Relaxed structures from a DFT study of a free-standing (001) film of 6 cation layers cut from polar orthorhombic (Pca21) Hf0.5Zr0.5O2; polar axis c, Hf and Zr in alternate planes, 1×2 cell, with 1 × (F⁻ added on the positive face and O replaced by F on the negative face) per 53 Å² cell

They can include metastable forms, forms that only their symmetry keeps from distorting, and reference structures, such as a clean host or a free molecule. Many lattices were held, and may come from another functional. Learned potentials proposed many of the starting structures, and made any amorphous part.

A film (2 F, 12 Hf, 47 O and 12 Zr atoms), relaxed in r2SCAN+rVV10:
73
Lattice="5.0381 0 0 -0.0032 10.4978 0 0 0 29.1" pbc="T T F"
F 2.476 9.546 6.984
O 2.343 6.386 7.075
O 0.018 4.003 7.274
O 0.008 8.639 7.448
O 4.86 1.077 7.601
Zr 3.366 7.788 8.022
Hf 1.143 5.32 8.244
Hf 0.982 10.139 8.239
Zr 4.115 2.705 8.424
O 2.543 3.98 9.132
O 4.739 6.593 9.125
O 2.317 1.25 9.302
O 2.521 9.063 9.46
O 2.23 6.529 9.659
O 0.098 4.147 9.834
O 0.113 9.512 10.076
O 4.72 1.76 10.199
Hf 3.705 5.441 10.595
Hf 3.523 0.122 10.669
Zr 1.432 2.746 10.653
Zr 1.281 7.928 10.904
O 2.773 4.012 11.822
O 0.116 6.129 11.896
O 2.275 1.347 11.951
O 2.616 9.253 11.98
O 2.634 6.623 12.062
O 4.615 0.603 12.532
O 0.411 3.346 12.494
O 0.379 8.547 12.683
Zr 3.761 2.417 13.203
Hf 1.426 5.08 13.183
Hf 1.275 10.367 13.32
Zr 3.676 7.806 13.382
O 2.349 1.22 14.495
O 2.744 3.865 14.458
O 2.34 6.446 14.517
O 2.661 9.131 14.553
O 0.309 4.605 14.852
O 4.736 1.898 14.959
O 4.71 7.13 15.004
O 0.278 9.824 15.1
Zr 1.343 2.82 15.735
Hf 3.718 5.402 15.803
Zr 1.32 8.049 15.826
Hf 3.649 0.259 15.873
O 2.34 1.538 17.03
O 2.423 6.737 16.997
O 2.657 9.375 17.08
O 2.664 4.128 17.15
O 0.195 3.401 17.303
O 4.794 6.07 17.462
O 4.667 0.834 17.645
O 0.291 8.621 17.554
Hf 1.26 5.074 18.323
Zr 3.694 7.717 18.341
Hf 1.221 10.336 18.373
Zr 3.704 2.585 18.498
O 2.283 1.147 19.509
O 2.31 6.462 19.458
O 2.589 9.038 19.544
O 4.871 4.249 19.552
O 2.376 3.899 19.925
O 0.116 9.697 20.109
O 4.566 1.807 20.33
O 4.722 6.998 20.253
Hf 3.411 0.04 20.779
Hf 3.626 5.41 20.918
Zr 1.51 7.91 20.96
Zr 0.853 3.049 21.08
F 2.193 1.774 22.019
O 2.293 6.407 21.999
O 2.435 9.365 22.019
O 4.78 4.258 22.116

A film (2 F, 12 Hf, 47 O and 12 Zr atoms), relaxed in r2SCAN+rVV10:
73
Lattice="5.0381 0 0 -0.0032 10.4978 0 0 0 29.2" pbc="T T F"
F 2.537 9.554 7.012
O 2.41 6.395 7.14
O 0.049 4.053 7.332
O 0.063 8.637 7.451
O 4.891 1.105 7.621
Zr 3.435 7.805 8.072
Hf 1.021 10.159 8.238
Hf 1.189 5.349 8.312
Zr 4.143 2.728 8.455
O 2.567 3.985 9.18
O 2.336 1.257 9.32
O 4.832 6.669 9.259
O 2.534 9.07 9.473
O 2.314 6.537 9.707
O 0.13 4.18 9.891
O 0.133 9.545 10.055
O 4.729 1.793 10.227
Hf 3.543 0.125 10.689
Zr 1.454 2.747 10.692
Hf 3.733 5.436 10.68
Zr 1.292 7.934 10.884
O 2.782 4.011 11.876
O 2.294 1.346 11.966
O 0.067 6.104 12.037
O 2.633 9.243 11.985
O 2.588 6.613 12.127
O 4.638 0.604 12.522
O 0.433 3.339 12.555
O 0.362 8.552 12.618
Zr 3.781 2.396 13.232
Hf 1.431 5.071 13.262
Hf 1.278 10.33 13.319
Zr 3.73 7.757 13.401
O 2.356 1.183 14.495
O 2.787 3.853 14.507
O 2.372 6.416 14.602
O 2.687 9.087 14.554
O 4.763 1.838 14.965
O 0.348 4.558 14.964
O 4.781 7.053 14.996
O 0.261 9.745 15.036
Zr 1.368 2.777 15.721
Hf 3.641 0.183 15.849
Hf 3.741 5.406 15.882
Zr 1.391 8.004 15.852
O 2.516 1.642 16.974
O 2.435 9.506 17.044
O 2.587 6.838 17.09
O 2.716 4.135 17.233
O 0.259 3.241 17.376
O 0.113 8.491 17.432
O 4.696 0.702 17.616
O 4.896 5.927 17.59
Hf 1.265 4.838 18.445
Hf 1.053 10.057 18.434
Zr 3.736 2.396 18.454
Zr 3.865 7.514 18.618
O 2.172 0.893 19.498
O 4.913 3.926 19.65
O 2.426 6.144 19.584
O 2.389 8.72 19.552
O 2.412 3.575 20.026
O 4.868 9.219 19.965
O 4.561 1.402 20.325
O 4.817 6.593 20.419
Hf 3.259 10.257 20.755
Hf 3.67 4.992 21.038
Zr 0.874 2.623 21.074
Zr 1.567 7.485 21.086
F 2.242 1.36 22.039
O 2.354 9.057 22.044
O 2.393 6.048 22.145
O 4.823 3.794 22.188

A film (2 F, 12 Hf, 47 O and 12 Zr atoms), relaxed in r2SCAN+rVV10:
73
Lattice="5.0381 0 0 -0.0032 10.4978 0 0 0 29.2" pbc="T T F"
F 2.506 9.447 7.019
O 2.372 6.286 7.095
O 0.058 3.889 7.288
O 0.038 8.539 7.482
O 4.896 0.967 7.623
Zr 3.396 7.684 8.045
Hf 1.177 5.21 8.258
Hf 1.014 10.035 8.276
Zr 4.151 2.597 8.44
O 2.58 3.876 9.147
O 4.76 6.47 9.12
O 2.354 1.145 9.32
O 2.563 8.958 9.498
O 2.256 6.423 9.689
O 0.131 4.034 9.848
O 0.152 9.397 10.118
O 4.759 1.648 10.216
Hf 3.748 5.339 10.608
Hf 3.556 0.017 10.693
Zr 1.471 2.645 10.669
Zr 1.327 7.823 10.946
O 2.814 3.912 11.832
O 0.193 6.024 11.878
O 2.309 1.245 11.965
O 2.648 9.159 12.031
O 2.71 6.53 12.096
O 4.648 0.493 12.538
O 0.454 3.248 12.514
O 0.424 8.425 12.74
Zr 3.803 2.31 13.215
Hf 1.473 4.991 13.19
Zr 3.7 7.735 13.438
Hf 1.295 10.276 13.351
O 2.387 1.118 14.498
O 2.788 3.778 14.465
O 2.358 6.368 14.551
O 2.689 9.051 14.626
O 4.791 1.777 14.945
O 0.337 4.535 14.851
O 4.721 7.051 15.072
O 0.29 9.721 15.125
Zr 1.386 2.736 15.711
Hf 3.747 5.309 15.83
Hf 3.662 0.166 15.922
Zr 1.328 7.982 15.86
O 2.543 1.602 16.948
O 2.408 6.666 17.035
O 2.676 4.09 17.176
O 2.619 9.316 17.2
O 0.211 3.327 17.259
O 4.773 5.967 17.527
O 4.772 0.721 17.645
O 0.248 8.484 17.614
Hf 1.24 4.944 18.343
Zr 3.632 7.61 18.377
Zr 3.766 2.48 18.457
Hf 1.085 10.096 18.6
O 2.326 1.001 19.39
O 2.33 6.301 19.51
O 4.912 4.064 19.557
O 2.585 8.873 19.728
O 2.43 3.725 19.957
O 4.631 1.581 20.266
O 4.781 6.758 20.315
O 0.121 9.507 20.307
Hf 3.312 0.107 20.88
Hf 3.708 5.129 20.966
Zr 1.492 7.59 20.971
Zr 0.998 2.736 21.111
O 2.252 1.432 21.967
O 2.387 6.228 22.05
O 4.88 4.006 22.121
F 2.499 9.126 22.181
